Relaxed structures: Ba2InSbO6

In Ba2InSbO6, one Sb atom in 4 was replaced by P or Ta. All runs used one cell of 40 atoms, in which the atoms and the lattice relaxed.

Ba2InSbO6 (Fm-3m), relaxed in SCAN+rVV10 (VASP):
{"group": "Fm-3m", "cell": {"a": 8.263}, "sites": [["Ba", "8c", 0.25, 0.25, 0.25], ["In", "4a", 0, 0, 0], ["O", "24e", 0, 0, 0.2598], ["Sb", "4b", 0, 0, 0.5]]}

P substituting for Sb in Ba2InSbO6 (Fm-3m), 1 in 4, relaxed in r2SCAN (VASP):
{"group": "Pm-3m", "cell": {"a": 8.212}, "sites": [["Ba", "8g", 0.2555, 0.2555, 0.2555], ["In", "1a", 0, 0, 0], ["In", "3c", 0, 0.5, 0.5], ["O", "6e", 0, 0, 0.2612], ["O", "6f", 0.2833, 0.5, 0.5], ["O", "12h", 0, 0.2426, 0.5], ["P", "1b", 0.5, 0.5, 0.5], ["Sb", "3d", 0, 0, 0.5]]}

P substituting for Sb in Ba2InSbO6 (Fm-3m), 1 in 4, relaxed in PBEsol (VASP):
{"group": "Pm-3m", "cell": {"a": 8.187}, "sites": [["Ba", "8g", 0.2557, 0.2557, 0.2557], ["In", "1a", 0, 0, 0], ["In", "3c", 0, 0.5, 0.5], ["O", "6e", 0, 0, 0.2601], ["O", "6f", 0.2826, 0.5, 0.5], ["O", "12h", 0, 0.2436, 0.5], ["P", "1b", 0.5, 0.5, 0.5], ["Sb", "3d", 0, 0, 0.5]]}

P substituting for Sb in Ba2InSbO6 (Fm-3m), 1 in 4, relaxed in SCAN+rVV10 (VASP):
{"group": "Pm-3m", "cell": {"a": 8.185}, "sites": [["Ba", "8g", 0.2553, 0.2553, 0.2553], ["In", "1a", 0, 0, 0], ["In", "3c", 0, 0.5, 0.5], ["O", "6e", 0, 0, 0.2608], ["O", "6f", 0.283, 0.5, 0.5], ["O", "12h", 0, 0.2428, 0.5], ["P", "1b", 0.5, 0.5, 0.5], ["Sb", "3d", 0, 0, 0.5]]}

Ta substituting for Sb in Ba2InSbO6 (Fm-3m), 1 in 4, relaxed in r2SCAN (VASP):
{"group": "Pm-3m", "cell": {"a": 8.301}, "sites": [["Ba", "8g", 0.2494, 0.2494, 0.2494], ["In", "1a", 0, 0, 0], ["In", "3c", 0, 0.5, 0.5], ["O", "6e", 0, 0, 0.2598], ["O", "6f", 0.2597, 0.5, 0.5], ["O", "12h", 0, 0.2395, 0.5], ["Sb", "3d", 0, 0, 0.5], ["Ta", "1b", 0.5, 0.5, 0.5]]}

Ta substituting for Sb in Ba2InSbO6 (Fm-3m), 1 in 4, relaxed in PBEsol (VASP):
{"group": "Pm-3m", "cell": {"a": 8.274}, "sites": [["Ba", "8g", 0.2495, 0.2495, 0.2495], ["In", "1a", 0, 0, 0], ["In", "3c", 0, 0.5, 0.5], ["O", "6e", 0, 0, 0.2588], ["O", "6f", 0.2595, 0.5, 0.5], ["O", "12h", 0, 0.2406, 0.5], ["Sb", "3d", 0, 0, 0.5], ["Ta", "1b", 0.5, 0.5, 0.5]]}

Ta substituting for Sb in Ba2InSbO6 (Fm-3m), 1 in 4, relaxed in SCAN+rVV10 (VASP):
{"group": "Pm-3m", "cell": {"a": 8.266}, "sites": [["Ba", "8g", 0.2496, 0.2496, 0.2496], ["In", "1a", 0, 0, 0], ["In", "3c", 0, 0.5, 0.5], ["O", "6e", 0, 0, 0.2596], ["O", "6f", 0.2597, 0.5, 0.5], ["O", "12h", 0, 0.2398, 0.5], ["Sb", "3d", 0, 0, 0.5], ["Ta", "1b", 0.5, 0.5, 0.5]]}
